Relaxed point defects in AlSi23C23N (Cm)

Each is one defect in a periodic cell, named by the atoms that it adds and removes. Nearby atoms may have rearranged, and its site needn't be the most stable one. Unless it was free, the lattice is the bulk crystal's, which may come from another functional.

One Al vacancy (Al2C69N3Si69, charge -2, atomic moments summing to 0.5 μB), loosely relaxed in r2SCAN:
143
Lattice="10.6675 0 -0.0001 5.3338 9.2397 -0.0001 -0.0028 0 15.1097" pbc="T T T"
C 2.66 1.527 1.857
C 7.977 1.553 1.871
C 10.657 3.086 1.879
C 7.99 4.606 1.868
C 13.324 4.628 1.868
C 5.324 6.144 1.881
C 7.994 7.707 1.858
C 13.307 7.679 1.872
C 10.658 9.236 1.881
C 5.334 3.077 1.967
C 10.667 6.155 1.968
C 15.984 9.229 2.098
Si 4.444 1.54 2.504
Si 9.763 1.552 2.478
Si 7.094 3.079 2.523
Si 12.43 3.074 2.477
Si 4.446 4.612 2.51
Si 9.778 4.621 2.51
Si 7.097 6.162 2.48
Si 12.424 6.155 2.524
Si 9.778 7.694 2.505
Si 15.095 7.68 2.479
Si 7.109 9.236 2.494
Si 12.434 9.238 2.486
C 1.783 0 4.411
C 7.108 0 4.392
C 4.434 1.533 4.409
C 9.765 1.55 4.407
C 7.115 3.083 4.421
C 12.442 3.078 4.388
C 4.431 4.624 4.413
C 9.765 4.614 4.414
C 7.109 6.161 4.389
C 12.448 6.155 4.42
C 9.768 7.706 4.41
C 15.097 7.685 4.405
Si 3.554 0.001 5.041
Si 6.218 1.54 5.025
Si 11.548 1.539 5.018
Si 3.549 3.078 5.025
Si 8.884 3.083 5.045
Si 6.215 4.624 5.025
Si 11.549 4.617 5.026
Si 8.883 6.163 5.026
Si 14.218 6.158 5.044
Si 6.212 7.702 5.017
Si 11.552 7.701 5.024
Si 14.222 9.238 5.017
C 3.555 0.003 6.935
C 8.887 0.002 6.916
C 6.221 1.542 6.921
C 11.553 1.544 6.918
C 3.552 3.081 6.921
C 8.888 3.082 6.939
C 6.219 4.626 6.922
C 11.552 4.618 6.923
C 8.886 6.163 6.921
C 14.222 6.161 6.936
C 6.219 7.701 6.916
C 11.555 7.703 6.921
Si 5.336 0.003 7.562
Si 10.665 0.003 7.556
Si 2.661 1.544 7.559
Si 8 1.54 7.56
Si 5.331 3.083 7.555
Si 10.668 3.08 7.568
Si 7.996 4.627 7.559
Si 13.33 4.621 7.557
Si 5.333 6.167 7.564
Si 10.665 6.163 7.555
Si 7.994 7.703 7.557
Si 13.333 7.706 7.558
C 2.663 1.546 9.447
C 8.002 1.542 9.449
C 7.999 4.626 9.447
C 13.333 4.622 9.446
C 7.997 7.704 9.446
C 13.335 7.708 9.447
C 0.001 0.005 9.452
C 5.34 0.004 9.459
C 5.335 3.084 9.451
C 10.671 3.082 9.466
C 5.338 6.167 9.463
C 10.668 6.163 9.451
Si 3.554 0.004 10.076
Si 8.894 0.004 10.099
Si 0.891 1.536 10.107
Si 6.23 1.547 10.09
Si 3.554 3.082 10.083
Si 8.887 3.082 10.086
Si 6.226 4.622 10.09
Si 11.561 4.626 10.091
Si 8.887 6.166 10.083
Si 14.221 6.166 10.081
Si 6.226 7.712 10.104
Si 11.563 7.699 10.089
C 3.556 0.005 11.932
C 8.892 3.08 11.946
C 3.56 6.172 11.946
C 8.894 0.004 11.971
C 0.898 1.534 11.994
C 6.235 1.549 11.985
C 3.562 3.084 11.958
C 6.229 4.619 11.982
C 11.564 4.63 11.984
C 8.888 6.165 11.959
C 6.229 7.719 11.994
C 11.564 7.691 11.983
Si 1.795 0.005 12.648
Si 4.442 1.533 12.602
Si 1.785 3.076 12.599
Si 7.137 3.085 12.595
Si 4.437 4.633 12.607
Si 9.77 4.617 12.604
Si 7.112 6.172 12.601
Si 12.473 6.16 12.598
Si 9.771 7.712 12.603
Si 12.462 9.237 12.602
Si 9.783 1.529 12.672
Si 15.118 7.722 12.668
N 1.976 0.002 14.402
C 4.432 1.497 14.447
N 7.162 3.099 14.44
C 9.75 4.578 14.447
N 12.49 6.141 14.444
C 9.759 7.742 14.448
C 9.724 1.627 14.457
C 1.773 3.075 14.473
C 4.42 4.661 14.451
C 7.101 6.167 14.476
C 4.392 7.614 14.468
C 12.438 9.235 14.477
Si 2.672 1.497 15.062
Si 8.083 1.514 15.085
Si 10.623 3.038 15.075
Al 5.336 3.078 15.107
Si 2.694 4.614 15.081
Si 8.026 4.625 15.081
Si 5.291 6.196 15.085
Al 10.661 6.156 15.108
Si 8.002 7.743 15.063
Si 13.407 7.718 15.092
Si 10.644 9.237 15.08

One Si vacancy (Al3C69N3Si68, charge -4), relaxed in r2SCAN:
143
Lattice="10.6675 0 -0.0001 5.3338 9.2397 -0.0001 -0.0028 0 15.1097" pbc="T T T"
C 5.326 0 1.887
C 2.68 1.554 1.903
C 7.994 1.552 1.869
C 10.665 3.077 1.885
C 7.999 4.605 1.87
C 13.332 4.634 1.871
C 5.331 6.162 1.885
C 8.013 7.685 1.905
C 13.327 7.687 1.868
C 10.658 -0.001 1.974
C 5.347 3.085 1.964
C 10.681 6.155 1.964
Si 1.772 0.001 2.502
Si 7.101 0 2.484
Si 9.787 1.529 2.511
Si 4.449 1.551 2.517
Si 1.779 3.078 2.495
Si 7.104 3.081 2.521
Si 4.454 4.62 2.509
Si 9.788 4.621 2.508
Si 7.112 6.162 2.496
Si 12.437 6.16 2.521
Si 4.452 7.711 2.511
Si 9.782 7.69 2.518
C 1.787 0.001 4.418
C 7.114 0.001 4.389
C 4.443 1.536 4.418
C 9.77 1.55 4.415
C 7.122 3.081 4.414
C 12.444 3.086 4.399
C 4.437 4.627 4.41
C 9.771 4.615 4.41
C 7.11 6.155 4.4
C 12.455 6.161 4.413
C 9.776 7.707 4.419
C 15.103 7.691 4.414
Si 8.889 0.002 5.032
Si 0.888 1.54 5.033
Si 6.222 1.542 5.03
Si 3.555 3.081 5.035
Si 8.889 3.082 5.048
Si 6.22 4.619 5.032
Si 11.554 4.623 5.031
Si 3.555 6.161 5.047
Si 8.889 6.162 5.035
Si 6.221 7.702 5.032
Si 11.555 7.701 5.031
Si 3.555 0.002 5.051
C 3.556 0.002 6.932
C 8.887 0.001 6.919
C 6.225 1.543 6.913
C 11.553 1.543 6.919
C 3.553 3.082 6.92
C 8.885 3.083 6.927
C 6.22 4.619 6.915
C 11.554 4.624 6.914
C 8.886 6.161 6.921
C 14.219 6.16 6.927
C 6.219 7.698 6.918
C 11.558 7.7 6.914
Si 0 0.001 7.576
Si 5.34 0.003 7.565
Si 2.661 1.541 7.577
Si 7.998 1.541 7.566
Si 5.332 3.08 7.565
Si 10.664 3.087 7.567
Si 7.995 4.624 7.566
Si 13.329 4.62 7.565
Si 5.33 6.157 7.567
Si 10.665 6.163 7.565
Si 7.995 7.704 7.577
Si 13.332 7.702 7.566
C -0.001 0.002 9.448
C 5.347 0.002 9.428
C 2.658 1.541 9.443
C 8 1.542 9.447
C 10.66 3.092 9.432
C 7.991 4.627 9.447
C 13.325 4.615 9.446
C 5.326 6.15 9.432
C 7.992 7.703 9.444
C 13.332 7.701 9.447
C 5.33 3.077 9.452
C 10.663 6.166 9.452
Si 3.547 0.002 10.13
Si 8.901 0 10.09
Si 6.222 1.535 10.096
Si 3.542 3.064 10.092
Si 8.889 3.086 10.079
Si 6.214 4.622 10.097
Si 11.548 4.619 10.096
Si 3.554 6.154 10.079
Si 8.875 6.178 10.093
Si 11.554 7.707 10.096
Si 0.889 1.535 10.151
Si 6.222 7.707 10.151
C 3.684 0.003 11.889
C 11.483 1.652 11.928
C 8.861 3.094 11.947
C 14.193 6.144 11.948
C 6.146 7.586 11.926
C 6.242 1.557 11.99
C 3.548 3.076 11.961
C 6.22 4.593 11.991
C 11.555 4.648 11.99
C 8.88 6.167 11.962
C 11.572 7.685 11.99
C 14.22 9.239 11.959
Si 7.119 0 12.573
Si 4.396 1.48 12.567
Si 9.823 1.547 12.563
Si 1.747 3.023 12.564
Si 7.123 3.08 12.562
Si 4.426 4.615 12.578
Si 9.761 4.623 12.578
Si 7.08 6.217 12.564
Si 12.455 6.159 12.562
Si 4.487 7.692 12.561
Si 9.727 7.763 12.569
C 4.412 1.49 14.444
C 9.744 1.591 14.439
N 7.174 3.081 14.445
C 9.745 4.566 14.442
C 4.409 4.673 14.443
N 12.508 6.156 14.444
C 15.078 7.648 14.438
C 9.744 7.751 14.445
C 7.102 -0.001 14.472
C 1.77 3.07 14.475
C 7.103 6.168 14.476
N 7.194 9.238 14.746
Al 0.049 -0.001 15.065
Si 5.291 0 15.073
Si 2.673 1.482 15.084
Si 8.036 1.537 15.076
Al 5.318 3.071 15.095
Si 10.644 3.069 15.073
Si 2.687 4.602 15.077
Si 8.021 4.634 15.075
Si 5.309 6.168 15.074
Al 10.651 6.169 15.094
Si 13.37 7.7 15.075
Si 8.006 7.755 15.086

One Si vacancy (Al3C69N3Si68, charge -3, atomic moments summing to 0.5 μB), loosely relaxed in r2SCAN:
143
Lattice="10.6675 0 -0.0001 5.3338 9.2397 -0.0001 -0.0028 0 15.1097" pbc="T T T"
C 5.324 0 1.888
C 2.678 1.554 1.907
C 7.995 1.551 1.869
C 10.665 3.078 1.887
C 7.998 4.603 1.87
C 13.331 4.636 1.872
C 5.331 6.162 1.884
C 8.011 7.686 1.906
C 13.328 7.688 1.867
C 10.661 0 1.975
C 5.345 3.083 1.966
C 10.678 6.157 1.966
Si 1.772 0.001 2.509
Si 7.102 0 2.487
Si 9.787 1.529 2.513
Si 4.447 1.551 2.523
Si 1.778 3.08 2.499
Si 7.103 3.079 2.523
Si 4.453 4.62 2.51
Si 9.787 4.621 2.511
Si 7.111 6.16 2.497
Si 12.436 6.161 2.523
Si 4.453 7.711 2.511
Si 9.78 7.69 2.523
C 1.786 0.001 4.42
C 7.113 0.001 4.391
C 4.442 1.536 4.421
C 9.769 1.551 4.414
C 7.12 3.08 4.415
C 12.443 3.087 4.401
C 4.436 4.627 4.411
C 9.77 4.615 4.411
C 7.109 6.155 4.399
C 12.453 6.163 4.415
C 9.776 7.707 4.421
C 15.102 7.691 4.413
Si 3.553 0.002 5.049
Si 8.89 0.002 5.03
Si 6.221 1.542 5.031
Si 11.553 1.541 5.031
Si 3.553 3.082 5.033
Si 8.888 3.082 5.047
Si 6.219 4.619 5.029
Si 11.553 4.624 5.03
Si 8.887 6.161 5.032
Si 14.221 6.162 5.045
Si 6.219 7.702 5.029
Si 11.555 7.702 5.031
C 3.553 0.002 6.933
C 8.887 0.002 6.919
C 6.222 1.541 6.919
C 11.55 1.546 6.918
C 3.551 3.083 6.921
C 8.883 3.083 6.928
C 6.218 4.618 6.915
C 11.552 4.625 6.916
C 8.884 6.16 6.919
C 14.216 6.16 6.927
C 6.216 7.698 6.916
C 11.556 7.703 6.919
Si -0.001 0.003 7.569
Si 5.333 0.003 7.563
Si 2.657 1.544 7.566
Si 7.999 1.541 7.561
Si 5.329 3.081 7.561
Si 10.661 3.088 7.565
Si 7.993 4.623 7.562
Si 13.327 4.621 7.562
Si 5.327 6.156 7.561
Si 10.663 6.164 7.56
Si 7.992 7.7 7.562
Si 13.332 7.703 7.561
C 0.002 0.001 9.446
C 5.341 0.002 9.444
C 2.655 1.548 9.44
C 7.999 1.538 9.446
C 10.658 3.093 9.434
C 7.988 4.624 9.446
C 13.323 4.62 9.447
C 5.325 6.152 9.431
C 7.988 7.695 9.434
C 13.331 7.703 9.446
C 5.329 3.079 9.451
C 10.66 6.166 9.451
Si 3.529 -0.001 10.064
Si 6.223 1.542 10.088
Si 11.552 1.54 10.144
Si 3.543 3.075 10.086
Si 8.886 3.083 10.077
Si 6.214 4.623 10.094
Si 11.547 4.621 10.095
Si 3.554 6.159 10.076
Si 8.875 6.167 10.085
Si 6.221 7.703 10.13
Si 11.557 7.699 10.089
Si 14.237 9.239 10.088
C 11.506 1.647 11.928
C 8.861 3.078 11.947
C 14.2 6.161 11.947
C 6.179 7.592 11.92
C 9.063 9.234 11.861
C 6.225 1.539 11.985
C 3.544 3.087 11.96
C 6.221 4.591 11.991
C 11.554 4.651 11.991
C 8.878 6.152 11.96
C 11.562 7.695 11.986
C 14.228 9.238 11.96
Si 4.401 1.531 12.595
Si 9.835 1.542 12.569
Si 12.414 3.035 12.571
Si 7.12 3.075 12.569
Si 4.428 4.627 12.583
Si 9.761 4.611 12.583
Si 7.088 6.2 12.572
Si 12.453 6.162 12.569
Si 4.497 7.701 12.569
Si 9.74 7.706 12.594
Si 12.461 9.237 12.582
C 4.405 1.488 14.449
C 9.749 1.589 14.44
N 7.173 3.076 14.443
C 9.743 4.564 14.443
C 4.408 4.675 14.443
N 12.507 6.161 14.443
C 4.417 7.652 14.437
C 9.739 7.751 14.449
C 7.104 -0.001 14.473
C 12.436 3.074 14.478
C 7.104 6.164 14.475
N 1.867 0 14.726
Al 0.054 0.001 15.076
Si 5.295 -0.001 15.082
Si 2.665 1.486 15.097
Si 8.041 1.535 15.081
Al 5.318 3.075 15.102
Si 10.644 3.069 15.081
Si 2.686 4.606 15.082
Si 8.02 4.63 15.082
Si 5.31 6.168 15.078
Al 10.651 6.164 15.103
Si 13.374 7.701 15.08
Si 7.998 7.752 15.096

One interstitial N atom (Al3C69N4Si69, charge +1), loosely relaxed in r2SCAN:
145
Lattice="10.6675 0 -0.0001 5.3338 9.2397 -0.0001 -0.0028 0 15.1097" pbc="T T T"
N 11.292 6.342 1.52
C 2.658 1.545 1.868
C 7.986 1.551 1.872
C 10.659 3.11 1.901
C 2.758 4.582 1.854
C 7.943 4.598 1.871
C 5.33 6.163 1.879
C 13.433 7.727 1.862
C 7.867 7.774 1.853
C 10.636 9.23 1.891
C 10.667 0.051 1.961
C 5.356 3.062 1.96
C 10.183 6.185 2.206
Si 1.719 0.06 2.536
Si 9.766 1.545 2.53
Si 4.443 1.56 2.523
Si 7.081 3.052 2.542
Si 12.45 3.095 2.502
Si 4.506 4.594 2.52
Si 12.714 6.139 2.486
Si 7.077 6.174 2.5
Si 4.508 7.74 2.522
Si 12.436 9.221 2.495
Si 9.646 4.484 2.65
Si 9.559 7.867 2.572
C 1.778 0.017 4.422
C 7.11 0 4.385
C 4.432 1.539 4.414
C 9.761 1.553 4.421
C 7.116 3.076 4.428
C 12.445 3.085 4.391
C 4.444 4.628 4.409
C 7.108 6.166 4.393
C 12.441 6.154 4.35
C 4.445 7.7 4.41
C 9.742 7.718 4.439
C 9.742 4.588 4.493
Si 8.887 0.001 5.031
Si 6.214 1.538 5.034
Si 11.545 1.551 5.038
Si 3.555 3.088 5.033
Si 6.22 4.622 5.036
Si 11.552 4.614 5.026
Si 3.565 6.164 5.037
Si 6.22 7.711 5.037
Si 11.55 7.707 5.002
Si 3.536 0.031 5.073
Si 8.868 3.055 5.098
Si 8.865 6.162 5.059
C 3.552 0.012 6.945
C 8.886 0.005 6.92
C 6.221 1.541 6.922
C 11.552 1.552 6.924
C 3.554 3.088 6.919
C 6.223 4.627 6.921
C 11.557 4.628 6.913
C 8.882 6.167 6.934
C 14.22 6.166 6.92
C 6.224 7.707 6.921
C 11.553 7.702 6.898
C 8.882 3.077 6.963
Si 13.333 4.626 7.549
Si 10.668 6.168 7.546
Si 13.331 7.708 7.544
Si 5.336 0.005 7.554
Si 10.666 0.008 7.552
Si 7.994 1.537 7.566
Si 2.661 1.556 7.559
Si 5.332 3.085 7.552
Si 10.668 3.089 7.563
Si 7.995 4.627 7.564
Si 5.338 6.168 7.551
Si 7.996 7.709 7.56
C 10.67 0.01 9.448
C 2.667 1.555 9.446
C 5.339 3.088 9.448
C 2.671 4.628 9.438
C 8.004 4.632 9.448
C 5.346 6.169 9.447
C 10.672 6.17 9.442
C 8.004 7.71 9.445
C 13.336 7.711 9.436
C 5.341 0.009 9.455
C 8.001 1.545 9.452
C 10.675 3.091 9.459
Si 3.565 6.169 10.042
Si 3.555 0.013 10.055
Si 8.892 0.008 10.071
Si 0.894 1.546 10.075
Si 6.23 1.552 10.078
Si 3.559 3.091 10.068
Si 8.89 3.089 10.061
Si 6.233 4.625 10.071
Si 11.565 4.633 10.067
Si 8.894 6.17 10.065
Si 6.233 7.713 10.07
Si 11.563 7.706 10.068
C 3.559 0.019 11.932
C 8.896 3.092 11.94
C 3.583 6.173 11.912
C 8.898 0.011 11.958
C 0.899 1.546 11.978
C 6.235 1.557 11.983
C 3.563 3.093 11.955
C 6.24 4.623 11.972
C 11.574 4.64 11.971
C 8.898 6.172 11.95
C 6.242 7.718 11.972
C 11.57 7.702 11.976
Si 12.506 6.169 12.527
Si 1.802 0.015 12.565
Si 7.126 0.009 12.586
Si 4.444 1.549 12.588
Si 9.778 1.558 12.591
Si 1.791 3.091 12.582
Si 7.139 3.091 12.571
Si 4.455 4.634 12.575
Si 9.779 4.626 12.576
Si 7.127 6.169 12.578
Si 4.456 7.707 12.578
Si 9.767 7.725 12.569
N 1.847 0.02 14.426
C 4.421 1.495 14.441
C 9.753 1.619 14.445
N 7.192 3.091 14.435
C 9.765 4.599 14.445
C 4.444 4.678 14.425
N 12.593 6.166 14.367
C 4.447 7.664 14.427
C 9.729 7.773 14.432
C 7.109 0.003 14.478
C 12.444 3.094 14.473
C 7.114 6.168 14.469
Al 10.756 6.21 14.881
Si 5.305 0.002 15.096
Al 10.67 0.025 15.107
Si 8.035 1.549 15.095
Si 2.7 1.553 15.089
Al 5.344 3.084 15.106
Si 10.646 3.107 15.1
Si 2.736 4.613 15.069
Si 8.037 4.634 15.09
Si 5.319 6.168 15.086
Si 8.007 7.719 15.08
Si 13.403 7.717 15.078

One interstitial N atom (Al3C69N4Si69, charge +3), loosely relaxed in r2SCAN:
145
Lattice="10.6675 0 -0.0001 5.3338 9.2397 -0.0001 -0.0028 0 15.1097" pbc="T T T"
Al 10.613 0.018 0.02
Si 2.677 1.563 0.016
Al 5.363 3.118 0.017
Si 8.037 4.626 0.001
Al 10.828 5.928 0.029
Si 5.443 0.257 0.143
Si 7.75 7.748 0.152
C 2.661 1.535 1.89
C 8.001 1.56 1.872
C 10.664 3.094 1.88
C 7.994 4.615 1.877
C 13.329 4.642 1.866
C 5.33 6.163 1.886
C 10.664 6.192 1.939
C 13.337 7.696 1.873
C 0.007 0.012 1.972
C 5.345 0.04 1.957
C 5.343 3.087 1.967
C 7.95 7.723 1.964
Si 7.152 0.006 2.538
Si 9.791 1.551 2.536
Si 12.436 3.095 2.513
Si 4.449 4.622 2.535
Si 9.776 4.629 2.531
Si 7.085 6.134 2.548
Si 12.448 6.175 2.543
Si 4.459 7.709 2.537
Si 1.743 0.035 2.593
Si 4.435 1.586 2.572
Si 7.103 3.082 2.551
Si 9.776 7.705 2.559
C 7.123 0.006 4.406
C 4.44 1.544 4.436
C 9.779 1.557 4.416
C 7.126 3.085 4.424
C 12.45 3.09 4.397
C 4.44 4.631 4.414
C 9.778 4.624 4.409
C 7.112 6.159 4.416
C 12.456 6.167 4.415
C 4.444 7.699 4.416
C 9.775 7.715 4.424
C 1.786 0.014 4.451
Si 8.908 0.008 5.04
Si 6.23 1.547 5.042
Si 11.558 1.555 5.05
Si 3.555 3.091 5.046
Si 6.22 4.616 5.043
Si 11.559 4.626 5.033
Si 3.563 6.163 5.049
Si 8.893 6.16 5.041
Si 6.222 7.703 5.046
Si 11.564 7.705 5.039
Si 3.559 0.009 5.067
Si 8.898 3.086 5.051
C 3.566 0.003 6.94
C 8.903 0.006 6.917
C 0.897 1.548 6.931
C 6.233 1.542 6.923
C 3.562 3.084 6.927
C 8.902 3.081 6.931
C 6.227 4.621 6.922
C 11.567 4.619 6.917
C 3.569 6.159 6.928
C 8.897 6.161 6.921
C 6.229 7.701 6.926
C 11.57 7.704 6.921
Si 5.347 0.004 7.547
Si 8.012 1.54 7.547
Si 2.675 4.621 7.549
Si 8.006 4.614 7.537
Si 10.682 6.157 7.533
Si 8.007 7.701 7.544
Si 13.357 7.701 7.533
Si 0.013 0.003 7.553
Si 2.675 1.544 7.553
Si 5.343 3.08 7.551
Si 10.68 3.083 7.557
Si 5.347 6.159 7.555
C 0.017 0 9.45
C 2.68 1.54 9.447
C 8.013 1.531 9.439
C 5.348 3.078 9.449
C 2.681 4.615 9.442
C 8.007 4.601 9.424
C 10.687 6.156 9.429
C 8.013 7.694 9.436
C 13.374 7.697 9.417
C 10.689 9.238 9.449
C 10.686 3.076 9.459
C 5.358 6.155 9.456
Si 3.565 0 10.025
Si 8.9 3.068 10.044
Si 8.893 6.135 9.993
Si 3.576 6.153 10.042
Si 11.611 7.694 9.994
Si 0.907 1.533 10.069
Si 6.243 1.545 10.061
Si 3.571 3.078 10.061
Si 6.241 4.611 10.064
Si 11.577 4.618 10.059
Si 6.238 7.701 10.062
Si 14.241 9.237 10.057
C 8.901 3.061 11.925
C 3.585 6.148 11.926
C 8.889 6.108 11.892
C 11.638 7.685 11.895
C 0.917 1.522 11.982
C 6.245 1.546 11.976
C 3.574 3.067 11.954
C 6.253 4.612 11.979
C 11.579 4.62 11.973
C 6.24 7.702 11.975
C 8.916 9.208 11.952
C 14.237 9.23 11.953
Si 9.84 7.634 12.248
Si 12.507 6.14 12.537
Si 7.133 0.006 12.561
Si 4.465 1.531 12.563
Si 9.786 1.532 12.571
Si 1.802 3.07 12.577
Si 7.149 3.08 12.564
Si 4.463 4.613 12.568
Si 9.789 4.58 12.554
Si 7.126 6.166 12.568
Si 4.448 7.688 12.577
Si 7.134 9.222 12.562
N 10.074 7.291 13.991
C 4.398 1.497 14.433
C 9.746 1.595 14.425
N 7.188 3.089 14.439
C 9.736 4.533 14.414
C 4.437 4.664 14.424
N 12.566 6.143 14.421
C 4.415 7.646 14.436
N 1.819 0.019 14.457
C 7.103 0.004 14.47
C 1.778 3.084 14.469
C 7.123 6.182 14.475
C 9.571 8.056 14.838
Si 8.049 1.562 15.1
Si 10.648 3.054 15.098
Si 2.736 4.598 15.096
Si 5.297 6.159 15.105
Si 13.373 7.699 15.105

One interstitial N atom (Al3C69N4Si69, charge -1), loosely relaxed in r2SCAN:
145
Lattice="10.6675 0 -0.0001 5.3338 9.2397 -0.0001 -0.0028 0 15.1097" pbc="T T T"
Al 5.318 3.093 0.009
Al 10.739 6.188 0.047
Al 15.974 9.233 0.007
N 12.907 7.152 1.106
C 5.339 0.004 1.898
C 2.658 1.528 1.874
C 7.976 1.578 1.876
C 10.645 3.08 1.893
C 7.971 4.617 1.876
C 13.305 4.605 1.882
C 5.299 6.186 1.889
C 7.991 7.721 1.876
C 0.016 0.008 1.972
C 5.325 3.093 1.969
C 10.62 6.131 2.017
C 13.351 7.791 2.316
Si 1.768 0.007 2.534
Si 9.771 1.538 2.52
Si 4.446 1.551 2.521
Si 7.08 3.098 2.533
Si 12.425 3.077 2.504
Si 4.416 4.63 2.516
Si 9.754 4.618 2.544
Si 7.086 6.174 2.494
Si 12.416 6.173 2.537
Si 9.785 7.687 2.53
Si 7.083 0.072 2.617
Si 4.479 7.737 2.622
C 1.782 0.004 4.427
C 4.425 1.545 4.421
C 9.755 1.549 4.42
C 7.1 3.091 4.427
C 12.426 3.075 4.404
C 4.418 4.639 4.414
C 9.746 4.601 4.436
C 7.101 6.17 4.397
C 9.762 7.714 4.425
C 7.084 0.05 4.491
C 12.415 6.125 4.475
C 4.459 7.708 4.496
Si 3.55 0.008 5.049
Si 11.541 1.54 5.029
Si 3.535 3.09 5.025
Si 6.202 4.633 5.025
Si 8.88 6.162 5.029
Si 11.545 7.696 5.042
Si 8.877 0.013 5.061
Si 6.195 1.568 5.07
Si 8.867 3.079 5.054
Si 11.529 4.609 5.052
Si 14.194 6.167 5.055
Si 6.227 7.708 5.062
C 3.546 0.007 6.938
C 8.878 0.009 6.945
C 11.542 1.54 6.923
C 3.538 3.085 6.921
C 8.87 3.078 6.94
C 6.208 4.629 6.921
C 11.531 4.603 6.943
C 8.875 6.162 6.923
C 14.212 6.161 6.946
C 6.227 7.703 6.944
C 11.539 7.705 6.936
C 6.198 1.56 6.951
Si 13.314 4.619 7.549
Si 10.652 6.158 7.549
Si 5.32 0.009 7.561
Si 10.66 0.002 7.557
Si 2.652 1.546 7.553
Si 7.98 1.547 7.562
Si 5.312 3.097 7.559
Si 10.646 3.069 7.56
Si 7.985 4.625 7.553
Si 5.327 6.166 7.556
Si 7.999 7.703 7.559
Si 13.319 7.705 7.551
C 2.653 1.545 9.448
C 7.981 1.544 9.448
C 10.647 3.061 9.45
C 7.988 4.624 9.448
C 13.317 4.614 9.434
C 10.653 6.155 9.441
C 8.001 7.701 9.446
C 13.321 7.704 9.435
C 15.996 9.239 9.448
C 5.321 0.01 9.456
C 5.316 3.096 9.451
C 5.336 6.163 9.45
Si 11.535 4.601 10.043
Si 14.216 6.157 10.031
Si 3.543 0.003 10.068
Si 8.878 0.004 10.055
Si 11.547 1.531 10.08
Si 6.206 1.557 10.066
Si 3.54 3.085 10.075
Si 8.87 3.078 10.068
Si 6.215 4.622 10.081
Si 8.882 6.161 10.076
Si 6.228 7.704 10.064
Si 11.543 7.7 10.053
C 3.547 0.002 11.946
C 8.882 0.007 11.927
C 8.872 3.081 11.945
C 11.53 4.587 11.914
C 14.217 6.156 11.888
C 11.55 7.693 11.939
C 0.883 1.524 11.981
C 6.206 1.566 11.955
C 3.543 3.083 11.958
C 6.219 4.619 11.983
C 8.885 6.161 11.96
C 6.237 7.706 11.954
Si 12.432 6.109 12.45
Si 7.1 0.023 12.53
Si 4.449 7.697 12.527
Si 4.427 1.539 12.597
Si 9.759 1.543 12.593
Si 7.117 3.084 12.582
Si 12.436 3.074 12.583
Si 4.424 4.632 12.587
Si 9.765 4.615 12.597
Si 7.113 6.163 12.592
Si 9.773 7.702 12.597
Si 7.124 9.236 12.582
N 12.47 6.06 14.199
C 7.102 0.032 14.389
C 4.416 1.487 14.446
C 9.74 1.597 14.444
N 7.17 3.086 14.437
C 9.756 4.587 14.449
C 4.401 4.687 14.439
C 4.427 7.66 14.359
C 9.762 7.752 14.45
N 7.171 9.234 14.439
C 12.428 3.074 14.466
C 7.095 6.17 14.475
Si 13.311 7.63 14.734
Si 2.691 1.543 15.097
Si 8.02 1.531 15.092
Si 10.632 3.087 15.102
Si 8.032 4.632 15.1
Si 13.338 4.643 15.081
Si 5.277 6.18 15.095
Si 8.038 7.698 15.102
Si 10.666 9.234 15.101
